LiHg2GaTe4 (I-42m)

This crystal was derived from CuHg2GaTe4 (I-42m; itself a constructed crystal) by replacing Cu by Li.

Structure relaxed by r2SCAN in the program VASP. Also run on that structure: the hybrid HSE06 (VASP). Relaxed separately: PBEsol (VASP) and the machine-learned potential PET-OMat-S.

Computing times, on virtual CPUs of a shared AMD EPYC server
Method | k-points | One run
r2SCAN (VASP) | 6×6×6 | not given
r2SCAN (GPAW) | 6×6×6 | 12 min on 8 CPUs
PBEsol (VASP) | 6×6×6 | not given
TM (VASP) | 6×6×6 | not given
r2SCANh (VASP) | 3×3×3 | not given
HSE06 (VASP) | 3×3×3 | not given
PET-OMat-S | n/a | under 1 s on 1 CPU
One run is the wall time to compute the 8-atom cell from scratch, at fixed geometry with those k-points, plus any analysis of its bands, orbitals and charges, which differs between methods.

Spin-orbit coupling is left out of the properties listed below, though the crystal holds Hg and Te.

The crystal is tetragonal (I-42m). Its primitive cell in extended XYZ format, in Å:
8
Lattice="-3.2412 3.2412 6.2296 3.2412 -3.2412 6.2296 3.2412 3.2412 -6.2296" pbc="T T T"
Li 0 0 0
Ga 0 0 6.23
Te -1.563 1.563 7.666
Te 1.563 1.563 4.793
Te 1.563 -1.563 7.666
Te 1.678 1.678 -1.436
Hg 3.241 0 3.115
Hg 0 3.241 3.115

Li has 4 Te at 2.77 Å; Ga has 4 Te at 2.64 Å; Hg has 4 Te at 2.84 Å.

Property | Method and value
Band gap (eV) | r2SCAN gives 0.82, HSE06 gives 1.20, PBEsol gives 0.49
Formation energy (eV/atom) | r2SCAN gives −0.471, PBEsol gives −0.359, PET-OMat-S gives −0.397
Volume per atom (Å³) | r2SCAN gives 32.72, PBEsol gives 31.88, PET-OMat-S gives 33.78
Bulk modulus (GPa) | PET-OMat-S gives 29
Harmonic-mean electron mass (m_e) | PBEsol gives 0.058
Harmonic-mean hole mass (m_e) | PBEsol gives 0.14

In r2SCAN the gap is direct; the valence edge is mainly Te p; the conduction edge is mainly Hg s and Te s.

At 0 K, PET-OMat-S finds no imaginary vibration in a supercell of 64 atoms.